Relaxed structures from a DFT study of amorphous Ir80O20; melt-quenched

They can include metastable forms, forms that only their symmetry keeps from distorting, and reference structures, such as a clean host or a free molecule. Many lattices were held, and may come from another functional. Learned potentials proposed many of the starting structures, and made any amorphous part.

A cell of the glass (112 Ir and 28 O atoms), relaxed in PBEsol with its volume free:
140
Lattice="12.527 0 0 0 12.527 0 0 0 12.527" pbc="T T T"
O 7.289 3.421 0.038
Ir 10.774 10.094 0.054
Ir 8.244 11.105 0.192
Ir 7.863 1.255 0.262
Ir 10.314 5.159 0.292
O 1.388 6.336 0.515
Ir 4.288 7.554 0.533
Ir 5.687 11.905 0.512
Ir 3.955 1.451 0.728
Ir 6.46 9.187 0.829
Ir 1.301 12.186 0.812
Ir 10.198 2.631 0.945
Ir 5.61 4.222 1.031
Ir 2.717 9.709 0.973
Ir 2.949 3.779 1.133
Ir 6.751 6.626 1.063
Ir 0.278 3.676 1.165
Ir 0.232 8.964 1.449
Ir 8.21 4.409 1.502
O 5.325 2.405 1.777
Ir 9.362 7.157 1.796
O 11.515 5.084 1.975
Ir 11.89 0.998 2.209
Ir 9.28 9.643 2.17
Ir 9.287 12.436 2.24
O 3.714 6.804 2.303
Ir 3.547 11.937 2.312
Ir 6.48 1.018 2.444
Ir 11.457 10.971 2.393
Ir 1.874 1.843 2.495
Ir 7.086 10.949 2.621
Ir 11.747 6.946 2.84
Ir 4.753 9.556 2.763
Ir 8.547 2.397 2.982
O 8.891 5.594 2.986
Ir 1.392 10.766 2.974
Ir 4.206 5.036 3.084
O 1.126 6.456 3.058
Ir 2.345 8.193 3.117
Ir 1.679 4.513 3.235
Ir 7.004 8.225 3.152
Ir 11.213 3.474 3.332
O 4.866 0.377 3.49
Ir 6.863 5.572 3.506
O 4.586 3.248 4.008
Ir 10.007 8.215 4.173
Ir 12.434 9.08 4.172
Ir 10.322 1.1 4.385
Ir 9.714 10.949 4.436
Ir 2.206 0.212 4.549
Ir 7.814 0.241 4.453
O 5.27 5.82 4.516
Ir 5.551 11.401 4.615
Ir 0.268 1.861 4.736
O 3.167 7.314 4.743
Ir 3.187 10.282 4.709
Ir 6.321 2.494 4.84
O 8.121 8.038 4.788
Ir 12.177 11.768 4.831
Ir 2.765 2.842 4.914
Ir 10.456 5.66 4.893
Ir 8.45 3.987 4.97
Ir 4.902 8.361 5.119
Ir 2.747 5.533 5.422
Ir 0.431 4.358 5.524
O 6.126 9.832 5.698
Ir 7.866 6.292 5.824
O 12.519 7.995 5.778
Ir 10.696 3.18 5.902
O 6.164 7.308 6.305
O 8.946 10.679 6.281
Ir 8.53 1.847 6.393
Ir 1.467 11.146 6.531
Ir 3.852 12.149 6.51
Ir 6.384 0.393 6.615
Ir 10.811 7.717 6.611
Ir 11.058 0.706 6.831
Ir 4.506 2.286 6.804
Ir 1.831 1.308 6.92
Ir 10.807 10.484 6.894
Ir 6.889 3.912 7.018
Ir 3.149 9.206 6.977
Ir 4.564 4.977 7.158
Ir 2.228 3.88 7.349
Ir 11.225 5.261 7.339
O 8.922 7.185 7.301
Ir 5.615 10.482 7.524
O 0.165 10.008 7.584
Ir 12.418 2.861 7.847
Ir 2.631 6.666 7.822
Ir 8.746 12.116 7.77
Ir 5.016 7.788 7.946
O 10.43 8.951 7.992
Ir 8.666 5.422 8.183
O 0.749 7.158 8.356
O 7.419 10.672 8.365
Ir 9.86 3.194 8.53
Ir 12.396 11.752 8.5
Ir 4.987 0.506 8.747
Ir 7.6 1.843 8.839
Ir 6.251 5.681 8.921
Ir 2.412 12.083 8.863
O 6.701 7.662 8.955
Ir 5.48 3.177 9.141
Ir 0.621 5.211 9.09
Ir 3.043 2.182 9.244
Ir 3.88 9.961 9.313
Ir 10.645 0.781 9.405
Ir 1.665 8.544 9.398
Ir 3.378 4.844 9.534
Ir 0.705 1.276 9.829
Ir 10.648 5.616 9.82
Ir 6.243 11.063 10.003
Ir 8.414 0.07 10.45
Ir 11.764 3.33 10.372
Ir 3.93 7.519 10.381
Ir 7.63 4.248 10.531
O 10.987 7.381 10.473
O 8.42 8.01 10.55
O 11.136 10.191 10.691
O 8.067 10.67 10.754
Ir 6.536 8.016 10.947
Ir 3.957 12.071 10.943
Ir 9.382 2.424 10.977
Ir 5.902 1.287 11.086
Ir 1.91 10.434 11.089
Ir 12.285 11.685 11.084
Ir 1.717 3.299 11.238
O 9.17 5.407 11.224
Ir 4.325 3.328 11.459
Ir 5.527 5.7 11.464
Ir 0.236 5.435 11.648
Ir 4.647 9.767 11.734
Ir 2.894 5.661 11.92
Ir 1.456 7.97 11.853
O 2.658 0.522 12.13
Ir 10.259 0.269 12.326
Ir 12.441 1.615 12.25
Ir 8.755 8.496 12.33
Ir 11.267 7.516 12.392

A cell of the glass (112 Ir and 28 O atoms), relaxed in PBEsol with its volume free:
140
Lattice="12.5741 0 0 0 12.5741 0 0 0 12.5741" pbc="T T T"
O 2.365 6.517 0.083
Ir 2.704 11.513 0.106
Ir 5.378 11.909 0.077
Ir 5.583 7.006 0.223
Ir 4.706 9.523 0.287
Ir 3.641 3.615 0.356
O 12.433 7.684 0.453
Ir 11.079 11.004 0.511
Ir 11.438 2.289 0.722
Ir 1.685 8.335 0.746
Ir 1.523 1.833 0.834
Ir 5.997 2.553 0.79
Ir 11.627 5.919 0.846
Ir 8.727 2.164 0.905
Ir 7.686 10.874 1.203
O 3.45 8.659 1.541
Ir 5.4 4.955 1.715
Ir 9.133 8.642 1.692
Ir 0.712 10.479 1.703
Ir 2.613 5.464 1.817
Ir 4.275 0.872 1.947
Ir 7.817 6.345 1.962
Ir 6.904 0.547 2.13
Ir 0.355 3.938 2.072
Ir 10.123 4.265 2.08
Ir 6.503 8.674 2.124
Ir 9.508 12.373 2.115
Ir 12.157 0.302 2.169
O 1.47 7.088 2.366
Ir 5.348 11.04 2.508
Ir 7.606 3.798 2.608
Ir 4.435 7.217 2.645
Ir 2.05 12.4 2.642
Ir 2.881 3.031 2.743
O 11.614 8.23 2.908
Ir 10.933 10.155 2.958
O 3.446 10.929 3.037
Ir 10.352 6.597 3.173
Ir 9.741 2.093 3.39
O 1.34 9.826 3.542
Ir 5.319 2.626 3.573
Ir 8.297 10.657 3.778
Ir 0.823 1.881 3.902
Ir 4.096 5.004 4.001
O 6.854 1.176 4.058
Ir 8.168 7.927 4.1
Ir 6.504 5.835 4.215
Ir 2.336 7.084 4.232
Ir 11.548 3.855 4.298
Ir 1.478 4.59 4.282
Ir 10.822 12.385 4.325
Ir 3.339 1.159 4.429
O 6.67 3.775 4.409
Ir 3.232 9.53 4.372
Ir 9.177 4.623 4.546
Ir 0.129 8.622 4.508
Ir 5.639 8.402 4.655
O 12.323 0.737 5.033
O 9.329 1.076 5.038
Ir 5.69 11.059 4.997
Ir 12.016 6.309 5.32
Ir 10.101 9.272 5.286
O 4.382 12.39 5.262
Ir 7.609 0.036 5.505
Ir 9.642 6.709 5.941
O 10.713 11.09 5.866
O 2.964 2.219 6.048
Ir 7.644 9.586 6.103
O 11.839 3.311 6.151
O 8.449 3.766 6.192
Ir 4.255 6.693 6.232
Ir 3.612 4.143 6.341
Ir 1.133 3.134 6.37
Ir 6.965 7.036 6.439
Ir 2.129 8.397 6.426
Ir 1.608 5.805 6.524
Ir 4.433 9.414 6.64
O 5.383 3.293 6.73
Ir 12.199 8.558 6.942
O 8.219 11.31 6.895
O 7.311 1.114 7.205
Ir 6.895 4.55 7.224
O 10.085 1.511 7.52
O 6.149 9.866 7.502
O 12.307 12.355 7.472
O 1.211 1.612 7.834
Ir 9.678 8.7 7.807
Ir 11.367 10.757 7.77
Ir 8.618 2.712 7.894
Ir 11.205 6.382 8.077
O 2.477 11.377 8.345
Ir 8.563 6.359 8.371
O 4.183 1.673 8.615
Ir 2.499 2.885 8.58
Ir 3.162 5.57 8.579
Ir 5.011 3.57 8.745
Ir 5.628 6.356 8.696
Ir 1.137 7.249 8.692
Ir 3.58 8.179 8.718
Ir 7.143 8.625 8.702
Ir 1.409 9.798 8.702
Ir 0.659 4.73 8.762
Ir 8.813 11 8.873
O 11.708 3.483 9.046
Ir 0.145 0.569 9.17
Ir 7.384 0.641 9.168
Ir 10.045 0.702 9.226
O 5.019 11.114 9.177
Ir 9.939 4.412 9.281
Ir 11.749 8.749 9.605
Ir 7.385 4.295 9.722
Ir 4.806 0.279 9.823
Ir 2.25 11.902 10.176
Ir 9.162 8.239 10.319
Ir 11.211 11.212 10.276
Ir 6.556 10.816 10.39
Ir 5.34 8.435 10.557
Ir 11.534 2.318 10.671
Ir 2.721 4.205 10.703
O 0.224 5.43 10.661
Ir 11.055 6.41 10.69
Ir 1.671 1.865 10.779
Ir 6.075 2.296 10.801
Ir 8.744 2.425 10.791
Ir 7.215 6.575 10.795
Ir 3.383 6.72 10.973
Ir 2.882 9.289 11.031
Ir 5.23 4.814 11.202
Ir 9.039 10.617 11.459
Ir 0.593 10.176 11.614
Ir 7.541 0.335 11.841
Ir 0.142 0.165 11.907
Ir 10.097 0.481 11.934
Ir 3.86 1.267 11.949
Ir 10.218 4.26 11.981
Ir 0.486 4.003 12.06
Ir 10.952 8.68 12.15
Ir 7.356 8.858 12.163
Ir 7.63 4.494 12.457
Ir 9.204 6.75 12.465

A cell of the glass (112 Ir and 28 O atoms), relaxed in PBEsol with its volume free:
140
Lattice="12.5471 0 0 0 12.5471 0 0 0 12.5471" pbc="T T T"
Ir 11.762 1.888 0.24
O 9.88 2.185 0.235
Ir 2.343 8.909 0.199
O 7.194 5.039 0.345
Ir 4.156 10.68 0.295
Ir 7.519 9.401 0.364
Ir 9.539 7.259 0.48
Ir 2.002 1.74 0.621
Ir 1.679 11.53 0.57
O 11.254 12.524 0.578
Ir 0.419 4.324 0.76
Ir 12.23 6.805 0.907
Ir 4.097 3.64 1.001
Ir 10.041 9.783 0.973
O 7.524 2.199 1.084
Ir 5.612 5.802 1.376
Ir 0.125 9.405 1.357
Ir 8.393 11.683 1.467
O 9.604 4.507 1.733
Ir 3.312 7.115 1.711
Ir 6.274 0.998 1.818
Ir 9.218 2.603 1.968
Ir 8.109 5.734 2.014
Ir 6.058 10.834 2.082
Ir 12.41 0.186 2.212
Ir 5.81 8.259 2.23
Ir 3.918 12.265 2.314
O 9.144 0.705 2.41
O 2.88 1.467 2.428
O 5.415 2.698 2.462
Ir 2.057 3.527 2.514
Ir 8.366 8.302 2.573
Ir 3.645 9.665 2.63
Ir 10.934 7.999 2.685
Ir 1.135 5.849 2.784
Ir 11.937 2.742 2.874
Ir 11.129 5.256 2.863
Ir 11.003 10.72 3.208
Ir 1.336 10.815 3.17
Ir 3.871 5.084 3.269
Ir 1.563 8.27 3.516
O 8.198 3.159 3.605
Ir 6.299 4.086 3.652
Ir 8.193 10.535 3.739
Ir 10.402 0.813 3.941
Ir 1.472 1.411 3.894
Ir 6.762 6.646 3.98
O 2.866 12.392 4.044
Ir 6.047 12.348 4.136
Ir 4.066 7.574 4.241
Ir 9.354 6.549 4.296
Ir 5.692 9.687 4.489
Ir 10.059 3.411 4.604
Ir 12.056 7.064 4.832
O 4.97 1.355 4.877
Ir 0.011 4.5 4.886
Ir 10.193 8.959 4.927
Ir 12.491 12.101 4.926
Ir 2.461 3.605 5.104
Ir 2.969 9.907 5.141
Ir 2.048 6.246 5.258
O 9.073 4.958 5.461
Ir 0.241 9.583 5.498
Ir 9.802 11.441 5.524
Ir 7.889 0.912 5.6
Ir 12.089 2.06 5.58
Ir 7.85 8.508 5.685
Ir 4.552 4.886 5.763
Ir 3.971 12.34 5.77
Ir 6 2.589 6.049
Ir 7.107 5.025 6.089
Ir 7.274 10.995 6.144
O 9.077 2.477 6.152
Ir 5.68 7.369 6.208
Ir 2.029 1.394 6.372
Ir 1.724 11.392 6.829
Ir 10.142 0.981 6.929
Ir 3.307 8.083 6.912
Ir 4.913 10.249 6.946
Ir 11.21 8.192 7.138
Ir 0.266 6.082 7.2
Ir 0.901 3.564 7.265
Ir 11.626 11.314 7.34
Ir 5.988 0.239 7.42
O 7.27 3.424 7.396
Ir 3.722 3.018 7.482
O 9.855 6.678 7.462
Ir 2.764 5.497 7.73
Ir 9.265 9.889 7.675
Ir 7.818 6.927 7.805
Ir 1.015 8.932 7.878
Ir 0.007 1.157 7.986
Ir 5.555 5.663 8.06
Ir 3.399 0.388 8.36
O 2.636 7.281 8.642
Ir 5.452 8.255 8.633
Ir 6.798 10.518 8.734
O 9.673 0.801 8.751
Ir 10.633 5.377 8.772
Ir 3.149 10.176 8.834
Ir 6.016 3.195 8.942
O 6.778 1.261 8.968
O 8.622 8.358 8.982
O 8.598 5.576 9.198
O 8.618 11.064 9.212
Ir 0.941 11.501 9.299
Ir 1.843 2.37 9.415
O 10.463 3.6 9.353
Ir 12.21 7.348 9.435
Ir 11.296 9.804 9.41
Ir 0.746 4.881 9.509
Ir 11.107 0.014 9.797
Ir 3.985 4.542 9.769
Ir 5.601 0.005 10.008
Ir 11.938 2.592 10.065
Ir 4.138 2.086 10.392
O 7.215 3.601 10.429
Ir 3.377 7.969 10.436
Ir 5.641 6.388 10.468
Ir 7.277 8.582 10.487
Ir 1.078 9.226 10.579
Ir 5.095 10.04 10.572
Ir 3.089 11.965 10.802
Ir 7.799 5.283 10.984
Ir 9.446 10.518 11.05
Ir 0.829 0.667 11.182
Ir 11.513 5.739 11.239
O 8.309 7.163 11.423
Ir 2.235 3.784 11.565
Ir 1.459 6.497 11.575
Ir 11.343 8.516 11.662
O 11.667 3.689 11.801
Ir 11.949 11.073 11.833
O 8.506 12.121 11.869
O 9.751 5.504 12.024
O 5.12 2.627 12.105
Ir 3.841 5.731 12.053
Ir 6.594 11.73 12.157
Ir 5.116 8.08 12.367
Ir 4.499 0.762 12.531
